Relaxed structures: Pt(001) on Y2SiO5(−111) (X2 oxyorthosilicate structure)

The metal film is strained to fit the substrate, and the learned potential PET-MAD placed it. DFT then relaxed the substrate's upper half and the film's two nearest planes, with the rest of the film rigid.

The strained film alone (40 Pt atoms), relaxed in r2SCAN+rVV10:
40
Lattice="0.0849 7.9403 0 -9.5375 0 0 0 0 29.5404" pbc="T T F"
Pt -6.941 0.305 17.711
Pt -2.315 6.783 17.704
Pt -4.364 0.899 17.76
Pt -4.896 6.233 17.799
Pt -1.848 1.516 17.989
Pt -6.067 3.044 18.037
Pt -3.265 3.998 18.04
Pt -7.423 5.588 18.024
Pt -8.783 2.287 18.05
Pt -0.512 4.787 18.059
Pt -3.144 0.001 20.002
Pt -0.295 0.751 19.965
Pt -7.022 1.567 20.047
Pt -4.152 2.356 19.997
Pt -1.302 3.129 20.002
Pt -8.028 3.952 20.003
Pt -5.189 4.712 19.98
Pt -2.338 5.502 20.034
Pt -9.041 6.324 19.98
Pt -6.143 7.088 20.023
Pt -5.184 0.764 21.956
Pt -2.314 1.558 21.956
Pt -8.982 2.352 21.956
Pt -6.112 3.146 21.956
Pt -3.242 3.94 21.956
Pt -0.373 4.734 21.956
Pt -7.04 5.528 21.956
Pt -4.171 6.322 21.956
Pt -1.301 7.117 21.956
Pt -7.969 7.91 21.956
Pt -0.415 0.764 23.919
Pt -7.083 1.558 23.919
Pt -4.213 2.352 23.919
Pt -1.343 3.146 23.919
Pt -8.011 3.94 23.919
Pt -5.141 4.734 23.919
Pt -2.272 5.529 23.919
Pt -8.939 6.322 23.919
Pt -6.07 7.117 23.919
Pt -3.2 7.911 23.919

The substrate's slab alone (40 O, 8 Si and 16 Y atoms), relaxed in r2SCAN+rVV10:
64
Lattice="0.0849 7.9403 0 -9.5375 0 0 0 0 29.5404" pbc="T T F"
O -7.999 5.93 5.5
O -3.49 0.671 5.676
Y -0.515 5.414 5.823
Y -7.879 0.114 6.346
O -2.186 4.026 6.317
O -5.55 6.91 6.27
Si -4.835 0.364 6.511
O -6.074 1.439 6.547
O -0.557 7.296 6.732
O -9.173 1.95 7.126
Y -6.557 5.156 7.059
Y -1.949 1.122 7.151
O -4.619 4.204 7.642
O -9.205 4.611 7.642
Si -2.986 4.218 7.715
O -4.214 0.438 8.06
Si -8.74 3.123 8.179
O -7.638 6.921 8.176
O -7.147 3.366 8.405
O -2.463 5.534 8.537
O -2.709 2.829 8.592
Y -5.153 2.339 9.008
Y -0.366 6.321 9.042
O -1.608 0.215 9.237
O -9.395 2.911 9.652
Si -7.025 7.272 9.664
O -6.86 0.904 9.85
Y -3.55 7.168 9.813
O -5.685 6.387 9.869
Y -1.734 2.018 10.497
O -8.217 6.623 10.564
O -3.86 1.212 10.728
O -5.663 3.31 10.955
O -1.204 5.733 11.053
Y -7.746 2.47 11.176
O -3.724 6.05 11.824
O -2.669 3.578 11.857
Y -5.872 5.274 11.891
O -0.096 1.584 12.039
Si -2.392 5.146 12.003
O -7.893 4.273 12.459
Y -9.06 6.092 12.638
Y -4.352 2.152 12.701
O -6.778 1.659 13.092
O -6.968 6.894 13.172
O -2.35 1.119 13.27
Si -0.756 1.363 13.505
O -1.756 5.511 13.479
O -5.298 4.053 13.631
Si -6.519 0.275 13.98
O -0.213 7.811 14.038
O -4.886 0.275 14.058
Y -7.553 3.36 14.539
O -0.333 2.531 14.566
Y -2.853 7.269 14.61
O -8.865 5.122 14.959
O -3.432 3.04 15.121
Si -4.666 4.121 15.174
Y -1.621 4.372 15.322
O -7.326 0.487 15.371
O -3.85 5.508 15.404
Y -8.901 7.012 15.854
O -6.007 3.819 16.015
O -1.418 6.498 16.172

The strained film alone (40 Pt atoms), relaxed in r2SCAN+rVV10:
40
Lattice="0.0849 7.9403 0 -9.5375 0 0 0 0 29.5404" pbc="T T F"
Pt -7.393 0.235 18.246
Pt -4.524 1.029 18.246
Pt -1.654 1.823 18.246
Pt -8.322 2.617 18.246
Pt -5.452 3.411 18.246
Pt -2.582 4.205 18.246
Pt -9.25 4.999 18.246
Pt -6.38 5.793 18.246
Pt -3.51 6.587 18.246
Pt -0.641 7.381 18.246
Pt -2.625 0.235 20.185
Pt -9.293 1.029 20.185
Pt -6.423 1.823 20.185
Pt -3.554 2.617 20.185
Pt -0.684 3.411 20.185
Pt -7.352 4.205 20.185
Pt -4.482 4.999 20.185
Pt -1.612 5.793 20.185
Pt -8.28 6.587 20.185
Pt -5.41 7.381 20.185
Pt -7.395 0.235 22.145
Pt -4.526 1.029 22.145
Pt -1.656 1.823 22.145
Pt -8.324 2.618 22.145
Pt -5.454 3.412 22.145
Pt -2.584 4.206 22.145
Pt -9.252 5 22.145
Pt -6.382 5.794 22.145
Pt -3.512 6.588 22.145
Pt -0.643 7.382 22.145
Pt -2.627 0.235 24.108
Pt -9.294 1.03 24.108
Pt -6.425 1.824 24.108
Pt -3.555 2.618 24.108
Pt -0.685 3.412 24.108
Pt -7.353 4.206 24.108
Pt -4.483 5 24.108
Pt -1.613 5.794 24.108
Pt -8.281 6.588 24.108
Pt -5.411 7.382 24.108
